Relaxed structures: Fm-3m LiBr(100) on Pbam Bi2Al4O9(010)

6 cells of LiBr(100) on 2 of Bi2Al4O9(010), with [011] along [100]; the film is strained by +0.0% and −1.7% in the plane and +0.8% along its normal. The learned potential PET-MAD placed the film on the substrate, for up to three pairs of terminations. DFT then relaxed up to 6 Å on each side of the interface, with the rest of the substrate held and the rest of the film rigid, and the same atoms of each slab alone.

The interface (40 Al, 20 Bi, 42 Br, 42 Li and 90 O atoms), relaxed in r2SCAN+rVV10:
234
Lattice="0 7.6954 0 -11.3532 0 0 0 0 53.76" pbc="T T F"
Bi -5.781 1.95 6.528
Bi -0.104 1.95 6.528
O -9.682 2.85 6.774
O -4.005 2.85 6.774
O -6.915 3.17 7.701
O -1.239 3.17 7.701
Al -8.535 2.617 8.059
Al -2.858 2.617 8.059
O -11.284 0.734 8.284
O -5.607 0.734 8.284
O -8.466 0.828 8.347
O -2.789 0.828 8.347
Al -9.864 7.62 9.213
Al -7.089 7.638 9.221
Al -4.187 7.62 9.213
Al -1.412 7.638 9.221
O -9.002 3.442 9.53
O -3.326 3.442 9.53
O -8.489 6.432 9.59
O -2.812 6.432 9.59
O -11.327 6.534 9.674
O -5.65 6.534 9.674
Bi -11.226 2.687 10.416
Bi -5.549 2.687 10.416
Al -8.586 4.877 10.431
Al -2.91 4.877 10.431
O -9.907 0.922 10.768
O -7.085 0.934 10.759
O -4.23 0.922 10.768
O -1.408 0.934 10.759
O -7.122 4.781 11.457
O -1.446 4.781 11.457
O -9.967 4.856 11.548
O -4.29 4.856 11.548
Al -8.485 1.151 11.843
Al -2.809 1.151 11.843
Bi -5.738 6.415 11.816
Bi -0.061 6.415 11.816
O -8.523 2.782 12.469
O -2.846 2.782 12.469
O -5.677 2.746 12.603
O 0 2.746 12.603
O -8.515 0 13.158
O -2.838 0 13.158
Al -9.876 3.848 13.158
Al -7.154 3.848 13.158
Al -4.199 3.848 13.158
Al -1.477 3.848 13.158
O -5.677 4.949 13.712
O 0 4.949 13.712
O -8.515 4.905 13.864
O -2.838 4.905 13.864
Bi -5.677 1.285 14.495
Bi 0 1.285 14.495
Al -8.515 6.551 14.471
Al -2.838 6.551 14.471
O -9.932 2.874 14.828
O -7.098 2.874 14.828
O -4.256 2.874 14.828
O -1.421 2.874 14.828
O -9.932 6.722 15.539
O -7.098 6.722 15.539
O -4.256 6.722 15.539
O -1.421 6.722 15.539
Al -8.515 2.703 15.895
Al -2.838 2.703 15.895
Bi -5.677 5.132 15.871
Bi 0 5.132 15.871
O -8.515 1.058 16.503
O -2.838 1.058 16.503
O -5.677 1.102 16.654
O 0 1.102 16.654
Al -9.876 0 17.209
Al -7.154 0 17.209
Al -4.199 0 17.209
Al -1.477 0 17.209
O -8.515 3.848 17.209
O -2.838 3.848 17.209
O -5.677 6.594 17.763
O 0 6.594 17.763
O -8.515 6.638 17.914
O -2.838 6.638 17.914
Bi -5.677 2.563 18.546
Bi 0 2.563 18.546
Al -8.515 4.992 18.522
Al -2.838 4.992 18.522
O -9.932 0.974 18.878
O -7.098 0.974 18.878
O -4.256 0.974 18.878
O -1.421 0.974 18.878
O -9.932 4.821 19.589
O -7.098 4.821 19.589
O -4.256 4.821 19.589
O -1.421 4.821 19.589
Al -8.515 1.145 19.946
Al -2.838 1.145 19.946
Bi -5.677 6.411 19.922
Bi 0 6.411 19.922
O -8.515 2.79 20.553
O -2.838 2.79 20.553
O -5.677 2.746 20.705
O 0 2.746 20.705
O -8.515 0 21.259
O -2.838 0 21.259
Al -9.876 3.848 21.259
Al -7.154 3.848 21.259
Al -4.199 3.848 21.259
Al -1.477 3.848 21.259
O -11.347 4.948 21.859
O -8.517 4.906 21.944
O -5.665 4.944 21.852
O -2.84 4.906 21.943
Bi -5.702 1.279 22.603
Al -8.495 6.537 22.559
Al -2.825 6.534 22.558
Bi -0.04 1.333 22.654
O -4.273 2.84 22.882
O -9.942 2.879 22.929
O -7.104 2.863 22.917
O -1.445 2.936 22.988
O -4.239 6.746 23.626
O -9.908 6.755 23.647
O -7.09 6.757 23.624
O -1.425 6.711 23.668
Al -8.513 2.807 24.003
Al -2.914 2.819 24.023
Bi -5.607 5.033 24.02
Bi -11.286 5.076 24.014
O -5.665 1.143 24.783
O -11.35 1.157 24.795
O -8.503 1.222 24.804
O -2.827 1.22 24.795
O -8.537 4.24 24.958
O -3.302 4.22 24.987
Al -9.883 0.049 25.212
Al -7.107 0.015 25.174
Al -4.218 0.027 25.182
Al -1.439 0.025 25.214
O -5.652 6.744 25.959
O -11.31 6.822 26.01
O -8.484 6.86 26.106
O -2.841 6.86 26.1
Al -8.497 5.093 26.463
Al -2.924 5.084 26.467
O -1.365 4.555 27.016
O -9.827 4.621 27.503
O -7.165 4.666 27.54
O -4.109 4.845 27.752
Bi -0.076 5.816 27.952
Bi -5.754 6.066 28.076
Li -8.515 3.954 28.812
Li -3.603 3.899 29.331
Br -9.221 1.771 30.234
Br -1.558 1.022 30.356
Br -5.305 1.234 30.449
Br -1.557 4.927 30.642
Br -9.038 5.716 30.63
Li -0.025 2.944 30.943
Br -5.268 5.114 30.861
Li -7.44 0.046 30.998
Li -3.546 7.167 31.004
Li -10.827 7.487 30.974
Li -5.331 1.554 33.156
Li -9.025 5.265 33.321
Br -11 3.306 33.451
Br -7.249 3.356 33.524
Li -5.325 5.145 33.534
Li -1.603 5.175 33.461
Br -3.425 7.144 33.52
Br -11.003 7.215 33.483
Br -7.221 7.281 33.494
Li -1.628 1.382 33.597
Br -3.414 3.275 33.556
Li -9.056 1.512 33.694
Br -9.115 1.413 36.254
Br -5.331 1.413 36.254
Br -1.546 1.413 36.254
Li -11.007 3.337 36.254
Li -7.223 3.337 36.254
Li -3.438 3.337 36.254
Br -9.115 5.261 36.254
Br -5.331 5.261 36.254
Br -1.546 5.261 36.254
Li -11.007 7.185 36.254
Li -7.223 7.185 36.254
Li -3.438 7.185 36.254
Li -9.115 1.413 38.996
Li -5.331 1.413 38.996
Li -1.546 1.413 38.996
Br -11.007 3.337 38.996
Br -7.223 3.337 38.996
Br -3.438 3.337 38.996
Li -9.115 5.261 38.996
Li -5.331 5.261 38.996
Li -1.546 5.261 38.996
Br -11.007 7.185 38.996
Br -7.223 7.185 38.996
Br -3.438 7.185 38.996
Br -9.115 1.413 41.738
Br -5.331 1.413 41.738
Br -1.546 1.413 41.738
Li -11.007 3.337 41.738
Li -7.223 3.337 41.738
Li -3.438 3.337 41.738
Br -9.115 5.261 41.738
Br -5.331 5.261 41.738
Br -1.546 5.261 41.738
Li -11.007 7.185 41.738
Li -7.223 7.185 41.738
Li -3.438 7.185 41.738
Br -11.004 3.334 44.434
Br -7.22 3.334 44.434
Br -3.435 3.334 44.434
Br -11.004 7.181 44.434
Br -7.22 7.181 44.434
Br -3.435 7.181 44.434
Li -9.103 1.419 44.52
Li -5.319 1.419 44.52
Li -1.534 1.419 44.52
Li -9.103 5.267 44.52
Li -5.319 5.267 44.52
Li -1.534 5.267 44.52
Li -11.006 3.338 47.002
Li -7.221 3.338 47.002
Li -3.437 3.338 47.002
Li -11.006 7.186 47.002
Li -7.221 7.186 47.002
Li -3.437 7.186 47.002
Br -9.114 1.409 47.244
Br -5.329 1.409 47.244
Br -1.545 1.409 47.244
Br -9.114 5.256 47.244
Br -5.329 5.256 47.244
Br -1.545 5.256 47.244

The strained slab of Fm-3m LiBr(100) alone (42 Br and 42 Li atoms), relaxed in r2SCAN+rVV10:
84
Lattice="0 7.6954 0 -11.3532 0 0 0 0 30.24" pbc="T T F"
Br -9.115 1.396 6.878
Br -5.331 1.387 6.868
Br -1.543 1.382 6.872
Br -9.116 5.245 6.872
Br -5.331 5.236 6.87
Br -1.547 5.232 6.874
Li -11.017 3.329 7.121
Li -7.231 3.314 7.117
Li -3.436 3.322 7.12
Li -11.018 7.192 7.119
Li -7.221 7.167 7.122
Li -3.444 7.161 7.118
Li -9.12 1.399 9.587
Li -5.338 1.394 9.585
Li -1.545 1.393 9.587
Li -5.336 5.245 9.582
Li -1.554 5.238 9.589
Li -9.12 5.25 9.57
Br -11.007 3.318 9.686
Br -7.222 3.319 9.683
Br -3.44 3.312 9.684
Br -11.009 7.167 9.687
Br -7.226 7.163 9.685
Br -3.441 7.164 9.684
Br -9.118 1.395 12.382
Br -5.333 1.395 12.382
Br -1.549 1.395 12.382
Li -11.01 3.319 12.382
Li -7.226 3.319 12.382
Li -3.441 3.319 12.382
Br -9.118 5.243 12.382
Br -5.333 5.243 12.382
Br -1.549 5.243 12.382
Li -11.01 7.167 12.382
Li -7.226 7.167 12.382
Li -3.441 7.167 12.382
Li -9.118 1.395 15.124
Li -5.333 1.395 15.124
Li -1.549 1.395 15.124
Br -11.01 3.319 15.124
Br -7.226 3.319 15.124
Br -3.441 3.319 15.124
Li -9.118 5.243 15.124
Li -5.333 5.243 15.124
Li -1.549 5.243 15.124
Br -11.01 7.167 15.124
Br -7.226 7.167 15.124
Br -3.441 7.167 15.124
Br -9.118 1.395 17.866
Br -5.333 1.395 17.866
Br -1.549 1.395 17.866
Li -11.01 3.319 17.866
Li -7.226 3.319 17.866
Li -3.441 3.319 17.866
Br -9.118 5.243 17.866
Br -5.333 5.243 17.866
Br -1.549 5.243 17.866
Li -11.01 7.167 17.866
Li -7.226 7.167 17.866
Li -3.441 7.167 17.866
Li -9.106 1.401 20.648
Li -5.322 1.401 20.648
Li -1.537 1.401 20.648
Br -11.007 3.316 20.563
Br -7.223 3.316 20.563
Br -3.438 3.316 20.563
Li -9.106 5.249 20.648
Li -5.322 5.249 20.648
Li -1.537 5.249 20.648
Br -11.007 7.163 20.563
Br -7.223 7.163 20.563
Br -3.438 7.163 20.563
Li -11.009 3.32 23.131
Li -7.224 3.32 23.131
Li -3.44 3.32 23.131
Li -11.009 7.168 23.131
Li -7.224 7.168 23.131
Li -3.44 7.168 23.131
Br -9.117 1.391 23.372
Br -5.332 1.391 23.372
Br -1.548 1.391 23.372
Br -9.117 5.239 23.372
Br -5.332 5.239 23.372
Br -1.548 5.239 23.372
